Relaxed structures from a DFT study of Ru(chd)(CO)3 adsorbed on Ru(0001) precovered with 7.5 NH per nm²

They can include metastable forms and reference structures, such as a clean host or a free molecule. Learned potentials proposed many of the starting structures, and made any amorphous part.

A slab (C9H20N12O3Ru101), relaxed in rev-vdW-DF2 with the first 50 atoms held:
145
Lattice="13.5531 0 0 -6.7765 11.7373 0 0 0 27.5" pbc="T T F"
Ru 0 1.565 6
Ru 2.711 1.565 6
Ru 5.421 1.565 6
Ru 8.132 1.565 6
Ru 10.842 1.565 6
Ru -1.355 3.912 6
Ru 1.355 3.912 6
Ru 4.066 3.912 6
Ru 6.777 3.912 6
Ru 9.487 3.912 6
Ru -2.711 6.26 6
Ru 0 6.26 6
Ru 2.711 6.26 6
Ru 5.421 6.26 6
Ru 8.132 6.26 6
Ru -4.066 8.607 6
Ru -1.355 8.607 6
Ru 1.355 8.607 6
Ru 4.066 8.607 6
Ru 6.776 8.607 6
Ru -5.421 10.955 6
Ru -2.711 10.955 6
Ru 0 10.955 6
Ru 2.711 10.955 6
Ru 5.421 10.955 6
Ru 1.355 0.782 8.138
Ru 4.066 0.782 8.138
Ru 6.777 0.782 8.138
Ru 9.487 0.782 8.138
Ru 12.198 0.782 8.138
Ru 0 3.13 8.138
Ru 2.711 3.13 8.138
Ru 5.421 3.13 8.138
Ru 8.132 3.13 8.138
Ru 10.843 3.13 8.138
Ru -1.355 5.477 8.138
Ru 1.355 5.477 8.138
Ru 4.066 5.477 8.138
Ru 6.777 5.477 8.138
Ru 9.487 5.477 8.138
Ru -2.711 7.825 8.138
Ru 0 7.825 8.138
Ru 2.711 7.825 8.138
Ru 5.421 7.825 8.138
Ru 8.132 7.825 8.138
Ru -4.066 10.172 8.138
Ru -1.355 10.172 8.138
Ru 1.355 10.172 8.138
Ru 4.066 10.172 8.138
Ru 6.777 10.172 8.138
Ru 2.707 1.57 10.247
Ru 5.444 1.555 10.212
Ru 1.374 3.921 10.222
Ru 6.772 3.921 10.238
Ru -2.718 6.233 10.236
Ru -0.003 6.24 10.249
Ru 1.369 8.616 10.239
Ru 4.073 8.604 10.24
Ru 5.42 10.937 10.229
Ru -5.443 10.96 10.227
Ru 0.018 10.958 10.221
Ru 0.014 1.553 10.319
Ru 8.111 1.556 10.264
Ru 10.847 1.566 10.254
Ru -1.353 3.925 10.282
Ru 4.075 3.883 10.3
Ru 9.478 3.935 10.257
Ru 8.146 6.243 10.262
Ru 2.696 6.263 10.322
Ru 5.424 6.259 10.259
Ru -4.058 8.607 10.277
Ru -1.342 8.603 10.307
Ru 6.774 8.625 10.277
Ru 2.722 10.938 10.329
Ru -2.702 10.959 10.306
Ru 9.452 0.785 12.35
Ru 10.893 3.089 12.344
Ru 8.069 7.846 12.339
Ru 4.077 0.838 12.437
Ru 6.787 0.781 12.415
Ru 2.689 3.138 12.443
Ru 8.196 3.098 12.368
Ru 1.351 5.464 12.449
Ru 4.066 5.461 12.36
Ru 6.747 5.523 12.441
Ru 0.041 7.811 12.437
Ru 2.734 7.821 12.445
Ru 5.451 7.811 12.354
Ru 6.789 10.181 12.44
Ru 1.394 0.749 12.462
Ru 12.171 0.861 12.467
Ru -0.075 3.098 12.504
Ru 5.459 3.191 12.468
Ru -1.39 5.499 12.461
Ru -2.702 7.9 12.455
Ru -4.004 10.129 12.461
Ru -1.408 10.139 12.501
Ru 1.363 10.184 12.452
Ru 4.073 10.169 12.47
Ru 9.455 5.455 12.551
N 2.725 1.577 13.688
N 5.467 1.599 13.655
N 1.357 3.913 13.683
N -2.726 6.315 13.683
N -0.006 6.258 13.679
N 4.155 8.516 13.668
N 1.385 8.612 13.678
N -5.384 10.88 13.681
N 0.02 10.98 13.675
N 5.405 11.015 13.668
N 12.105 2.38 13.79
N -2.725 9.378 13.805
C 8.087 6.258 13.896
C 5.553 4.572 13.977
C 8.596 2.574 14.229
O 8.115 7.37 14.497
O 4.616 5.048 14.647
H 2.737 1.596 14.715
H 5.469 1.581 14.682
O 9.101 1.588 14.735
H 1.393 3.929 14.709
Ru 7.661 4.339 14.723
H 0.004 6.269 14.707
H -2.727 6.38 14.71
H 4.165 8.512 14.695
H 1.384 8.614 14.706
H -5.385 10.882 14.708
H 0.044 11.019 14.701
H 5.442 11.002 14.695
H 12.055 2.354 14.815
H -2.779 9.348 14.829
H 10.121 4.574 16.167
H 5.58 3.162 16.307
C 9.095 4.289 16.429
C 6.613 3.491 16.471
H 8.389 6.403 16.547
C 6.79 4.909 16.629
C 8.141 5.343 16.587
H 5.96 5.617 16.614
H 7.479 1.542 16.73
H 9.647 2.27 16.944
C 7.5 2.525 17.227
C 8.948 3.045 17.283
H 7.093 2.372 18.244
H 9.232 3.304 18.319

A slab (C9H20N12O3Ru101), relaxed in rev-vdW-DF2 with the first 50 atoms held:
145
Lattice="13.5531 0 0 -6.7765 11.7373 0 0 0 27.5" pbc="T T F"
Ru 0 1.565 6
Ru 2.711 1.565 6
Ru 5.421 1.565 6
Ru 8.132 1.565 6
Ru 10.842 1.565 6
Ru -1.355 3.912 6
Ru 1.355 3.912 6
Ru 4.066 3.912 6
Ru 6.777 3.912 6
Ru 9.487 3.912 6
Ru -2.711 6.26 6
Ru 0 6.26 6
Ru 2.711 6.26 6
Ru 5.421 6.26 6
Ru 8.132 6.26 6
Ru -4.066 8.607 6
Ru -1.355 8.607 6
Ru 1.355 8.607 6
Ru 4.066 8.607 6
Ru 6.776 8.607 6
Ru -5.421 10.955 6
Ru -2.711 10.955 6
Ru 0 10.955 6
Ru 2.711 10.955 6
Ru 5.421 10.955 6
Ru 1.355 0.782 8.138
Ru 4.066 0.782 8.138
Ru 6.777 0.782 8.138
Ru 9.487 0.782 8.138
Ru 12.198 0.782 8.138
Ru 0 3.13 8.138
Ru 2.711 3.13 8.138
Ru 5.421 3.13 8.138
Ru 8.132 3.13 8.138
Ru 10.843 3.13 8.138
Ru -1.355 5.477 8.138
Ru 1.355 5.477 8.138
Ru 4.066 5.477 8.138
Ru 6.777 5.477 8.138
Ru 9.487 5.477 8.138
Ru -2.711 7.825 8.138
Ru 0 7.825 8.138
Ru 2.711 7.825 8.138
Ru 5.421 7.825 8.138
Ru 8.132 7.825 8.138
Ru -4.066 10.172 8.138
Ru -1.355 10.172 8.138
Ru 1.355 10.172 8.138
Ru 4.066 10.172 8.138
Ru 6.777 10.172 8.138
Ru -0.011 1.557 10.216
Ru 8.137 1.572 10.249
Ru -2.723 6.272 10.243
Ru 2.735 6.265 10.228
Ru -4.065 8.586 10.24
Ru 6.783 8.599 10.24
Ru -2.713 10.953 10.233
Ru 2.701 10.956 10.223
Ru 5.423 10.97 10.25
Ru 10.842 1.525 10.31
Ru 2.704 1.553 10.256
Ru 5.446 1.576 10.267
Ru -1.333 3.918 10.28
Ru 1.362 3.902 10.287
Ru 4.081 3.904 10.256
Ru 6.775 3.893 10.258
Ru 9.494 3.92 10.251
Ru 5.41 6.239 10.273
Ru -0.003 6.266 10.303
Ru 8.138 6.274 10.27
Ru -1.374 8.596 10.264
Ru 1.367 8.595 10.252
Ru 4.052 8.613 10.305
Ru -5.443 10.946 10.32
Ru 0.021 10.962 10.282
Ru 4.024 0.712 12.336
Ru 10.829 3.108 12.333
Ru 6.8 5.497 12.331
Ru 9.484 5.46 12.343
Ru -1.353 10.164 12.341
Ru 12.239 0.796 12.443
Ru 2.776 3.125 12.36
Ru 0.022 3.186 12.448
Ru 8.162 3.177 12.376
Ru 5.402 7.796 12.355
Ru 8.098 7.814 12.441
Ru 1.358 10.192 12.435
Ru 4.052 10.2 12.45
Ru 6.69 0.727 12.473
Ru 1.439 0.787 12.483
Ru 9.448 0.858 12.537
Ru 5.445 3.124 12.533
Ru -1.307 5.421 12.475
Ru 1.3 5.433 12.49
Ru 4.069 5.498 12.462
Ru -0.007 7.849 12.455
Ru 2.735 7.809 12.46
Ru 6.74 10.126 12.47
Ru -4.074 10.255 12.474
Ru -2.712 7.793 12.556
N 0.049 1.624 13.668
N 4.033 3.891 13.696
N -2.757 6.095 13.692
N 2.712 6.254 13.691
N 6.696 8.496 13.684
N 1.372 8.617 13.665
N -4.13 8.653 13.668
N -1.33 8.69 13.684
N 2.688 10.976 13.684
N 5.42 10.972 13.686
N 2.794 0.05 13.785
N -0.004 4.672 13.802
C 6.823 3.858 13.915
C 9.559 2.236 14.062
C 6.342 0.323 14.332
O 10.591 2.785 14.512
O 6.754 4.993 14.472
H 0.022 1.638 14.695
H 4.05 3.98 14.719
H -2.756 6.076 14.72
H 2.722 6.26 14.718
H 6.704 8.491 14.711
H 1.365 8.637 14.692
H -4.163 8.654 14.696
H -1.297 8.768 14.709
H 2.69 10.95 14.711
H 5.401 10.973 14.714
H 2.847 0.052 14.809
Ru 7.652 2.117 14.755
H -0.026 4.641 14.827
O -0.934 11.363 15.163
H 8.567 4.501 15.975
C 8.434 3.479 16.339
H 10.313 0.967 16.48
H 1.256 11.547 16.469
C 8.168 0.892 16.577
C 7.103 3.052 16.624
H 6.236 3.715 16.618
C 6.976 1.644 16.795
H 10.526 3.252 16.822
H 6.003 1.168 16.904
C 9.501 1.351 17.12
C 9.554 2.885 17.173
H 9.66 0.911 18.123
H 9.428 3.236 18.214

A slab (C9H20N12O3Ru101), relaxed in rev-vdW-DF2 with the first 50 atoms held:
145
Lattice="13.5531 0 0 -6.7765 11.7373 0 0 0 27.5" pbc="T T F"
Ru 0 1.565 6
Ru 2.711 1.565 6
Ru 5.421 1.565 6
Ru 8.132 1.565 6
Ru 10.842 1.565 6
Ru -1.355 3.912 6
Ru 1.355 3.912 6
Ru 4.066 3.912 6
Ru 6.777 3.912 6
Ru 9.487 3.912 6
Ru -2.711 6.26 6
Ru 0 6.26 6
Ru 2.711 6.26 6
Ru 5.421 6.26 6
Ru 8.132 6.26 6
Ru -4.066 8.607 6
Ru -1.355 8.607 6
Ru 1.355 8.607 6
Ru 4.066 8.607 6
Ru 6.776 8.607 6
Ru -5.421 10.955 6
Ru -2.711 10.955 6
Ru 0 10.955 6
Ru 2.711 10.955 6
Ru 5.421 10.955 6
Ru 1.355 0.782 8.138
Ru 4.066 0.782 8.138
Ru 6.777 0.782 8.138
Ru 9.487 0.782 8.138
Ru 12.198 0.782 8.138
Ru 0 3.13 8.138
Ru 2.711 3.13 8.138
Ru 5.421 3.13 8.138
Ru 8.132 3.13 8.138
Ru 10.843 3.13 8.138
Ru -1.355 5.477 8.138
Ru 1.355 5.477 8.138
Ru 4.066 5.477 8.138
Ru 6.777 5.477 8.138
Ru 9.487 5.477 8.138
Ru -2.711 7.825 8.138
Ru 0 7.825 8.138
Ru 2.711 7.825 8.138
Ru 5.421 7.825 8.138
Ru 8.132 7.825 8.138
Ru -4.066 10.172 8.138
Ru -1.355 10.172 8.138
Ru 1.355 10.172 8.138
Ru 4.066 10.172 8.138
Ru 6.777 10.172 8.138
Ru 2.717 1.566 10.246
Ru 5.443 1.571 10.232
Ru 10.854 1.567 10.237
Ru 1.377 3.919 10.223
Ru 6.778 3.911 10.242
Ru -2.726 6.231 10.234
Ru -0.007 6.243 10.248
Ru 5.423 10.933 10.24
Ru -5.441 10.96 10.233
Ru 0.015 10.97 10.243
Ru 0.032 1.556 10.32
Ru 8.124 1.579 10.251
Ru -1.35 3.923 10.284
Ru 4.073 3.89 10.281
Ru 9.464 3.919 10.26
Ru 8.14 6.237 10.266
Ru 2.685 6.27 10.303
Ru 5.419 6.267 10.252
Ru -4.061 8.598 10.277
Ru -1.342 8.604 10.3
Ru 1.364 8.627 10.261
Ru 4.072 8.615 10.261
Ru 6.783 8.626 10.274
Ru -2.703 10.945 10.282
Ru 2.717 10.939 10.288
Ru 9.485 0.782 12.334
Ru 4.097 0.851 12.335
Ru 10.894 3.073 12.345
Ru 4.045 5.482 12.327
Ru 5.455 7.804 12.349
Ru 8.072 7.814 12.344
Ru 6.733 0.809 12.358
Ru 2.727 3.11 12.43
Ru 1.349 5.466 12.441
Ru 6.747 5.493 12.388
Ru 0.033 7.805 12.447
Ru 6.816 10.17 12.442
Ru 1.423 0.752 12.486
Ru 12.201 0.868 12.474
Ru 8.204 3.05 12.451
Ru -0.061 3.1 12.495
Ru 5.493 3.142 12.451
Ru -1.394 5.493 12.451
Ru 9.465 5.456 12.491
Ru 2.728 7.795 12.469
Ru -2.706 7.885 12.457
Ru -4.005 10.115 12.45
Ru -1.425 10.162 12.485
Ru 1.311 10.198 12.568
Ru 4.1 10.159 12.564
N 2.84 1.566 13.692
N 1.391 3.902 13.661
N -0.015 6.236 13.678
N -2.745 6.291 13.679
N 4.172 8.446 13.7
N 1.352 8.56 13.716
N -5.354 10.875 13.684
N 5.504 11.017 13.678
N -0.135 11.083 13.699
N 2.713 11.086 13.689
N 12.121 2.389 13.789
N -2.724 9.371 13.792
C 5.334 4.518 13.944
C 8.04 6.098 13.915
C 8.584 2.702 14.377
O 4.363 5.116 14.476
O 8.105 7.227 14.486
H 2.829 1.589 14.718
H 1.419 3.914 14.688
H -0.007 6.249 14.705
H -2.753 6.339 14.706
H 4.17 8.423 14.728
H 1.342 8.53 14.744
H -5.35 10.851 14.71
H 5.539 11.015 14.705
H -0.133 11.094 14.726
H 2.704 11.189 14.712
H 12.05 2.376 14.812
Ru 7.265 4.3 14.754
H -2.77 9.36 14.817
O 9.241 2.009 15.098
H 6.11 2.156 16.337
H 9.065 5.885 16.303
H 5.026 4.436 16.508
C 8.375 5.061 16.509
H 6.62 6.439 16.489
C 6.741 3.024 16.56
C 6.103 4.298 16.591
C 6.984 5.415 16.583
H 9.866 3.579 16.918
H 8.4 1.833 17.26
C 8.929 3.945 17.364
C 7.919 2.792 17.485
H 9.192 4.353 18.358
H 7.531 2.722 18.518

A slab (C9H20N12O3Ru101), relaxed in rev-vdW-DF2 with the first 50 atoms held:
145
Lattice="13.5531 0 0 -6.7765 11.7373 0 0 0 27.5" pbc="T T F"
Ru 0 1.565 6
Ru 2.711 1.565 6
Ru 5.421 1.565 6
Ru 8.132 1.565 6
Ru 10.842 1.565 6
Ru -1.355 3.912 6
Ru 1.355 3.912 6
Ru 4.066 3.912 6
Ru 6.777 3.912 6
Ru 9.487 3.912 6
Ru -2.711 6.26 6
Ru 0 6.26 6
Ru 2.711 6.26 6
Ru 5.421 6.26 6
Ru 8.132 6.26 6
Ru -4.066 8.607 6
Ru -1.355 8.607 6
Ru 1.355 8.607 6
Ru 4.066 8.607 6
Ru 6.776 8.607 6
Ru -5.421 10.955 6
Ru -2.711 10.955 6
Ru 0 10.955 6
Ru 2.711 10.955 6
Ru 5.421 10.955 6
Ru 1.355 0.782 8.138
Ru 4.066 0.782 8.138
Ru 6.777 0.782 8.138
Ru 9.487 0.782 8.138
Ru 12.198 0.782 8.138
Ru 0 3.13 8.138
Ru 2.711 3.13 8.138
Ru 5.421 3.13 8.138
Ru 8.132 3.13 8.138
Ru 10.843 3.13 8.138
Ru -1.355 5.477 8.138
Ru 1.355 5.477 8.138
Ru 4.066 5.477 8.138
Ru 6.777 5.477 8.138
Ru 9.487 5.477 8.138
Ru -2.711 7.825 8.138
Ru 0 7.825 8.138
Ru 2.711 7.825 8.138
Ru 5.421 7.825 8.138
Ru 8.132 7.825 8.138
Ru -4.066 10.172 8.138
Ru -1.355 10.172 8.138
Ru 1.355 10.172 8.138
Ru 4.066 10.172 8.138
Ru 6.777 10.172 8.138
Ru 5.407 1.579 10.222
Ru 10.873 1.556 10.23
Ru 1.355 3.915 10.235
Ru 8.114 6.247 10.223
Ru -2.733 6.254 10.247
Ru 5.435 6.254 10.243
Ru -1.337 8.612 10.249
Ru 1.36 8.591 10.227
Ru 4.057 8.607 10.248
Ru -2.689 10.98 10.241
Ru 5.403 10.97 10.245
Ru -0.026 1.548 10.292
Ru 2.728 1.55 10.283
Ru 8.14 1.558 10.288
Ru -1.349 3.899 10.261
Ru 4.073 3.917 10.25
Ru 6.771 3.933 10.287
Ru 9.498 3.907 10.295
Ru 0.016 6.276 10.275
Ru 2.714 6.258 10.266
Ru -4.069 8.603 10.285
Ru 6.781 8.603 10.294
Ru -5.423 10.949 10.283
Ru -0.011 10.944 10.324
Ru 2.716 10.962 10.298
Ru 1.359 0.82 12.331
Ru 8.089 3.173 12.336
Ru -1.416 5.452 12.336
Ru -2.645 7.819 12.342
Ru 0.056 3.126 12.381
Ru 5.416 3.127 12.356
Ru 2.717 3.15 12.358
Ru 1.373 5.464 12.378
Ru 4.082 5.479 12.364
Ru 2.71 7.843 12.361
Ru 5.35 7.812 12.377
Ru 4.132 10.123 12.376
Ru 4.058 0.816 12.475
Ru 6.849 0.777 12.483
Ru 9.422 0.777 12.468
Ru 12.218 0.819 12.501
Ru 10.865 3.2 12.463
Ru 6.765 5.448 12.492
Ru 9.551 5.456 12.451
Ru 0.008 7.811 12.48
Ru 8.16 7.888 12.467
Ru -1.397 10.146 12.485
Ru 6.833 10.132 12.478
Ru -4.132 10.158 12.467
Ru 1.387 10.239 12.497
N 10.797 1.624 13.679
N 5.463 1.65 13.679
N 1.397 3.901 13.671
N 5.344 6.281 13.683
N 8.184 6.262 13.661
N -1.397 8.527 13.717
N 1.44 8.589 13.679
N 5.435 10.908 13.677
N -2.785 10.98 13.691
N 8.142 0.016 13.818
N -2.651 4.751 13.77
N -5.412 9.385 13.804
H 5.454 1.648 14.705
H 10.759 1.624 14.706
H 1.464 3.898 14.693
H 5.341 6.293 14.709
H 8.191 6.295 14.687
H -1.413 8.57 14.744
H 1.434 8.581 14.706
H 5.416 10.898 14.703
H -2.785 10.963 14.718
H 8.148 0.043 14.843
H -2.683 4.778 14.796
H -5.385 9.38 14.829
H -0.415 6.099 15.08
H -0.707 3.614 15.526
C -0.278 5.69 16.088
C -0.438 4.298 16.337
O -3.712 7.711 16.353
C -3.083 6.821 16.742
O 9.43 3.196 17.05
H -0.102 7.575 17.124
C 10.196 4.05 17.194
C -0.061 6.489 17.263
Ru -2.004 5.392 17.435
C -0.352 3.913 17.719
H -0.633 2.882 17.954
H 1.941 6.229 17.988
C 0.912 6.01 18.325
H 1.686 3.964 18.388
C 0.742 4.502 18.591
H 0.761 6.587 19.249
C -2.23 5.74 19.307
H 0.505 4.316 19.649
O -2.29 5.939 20.442
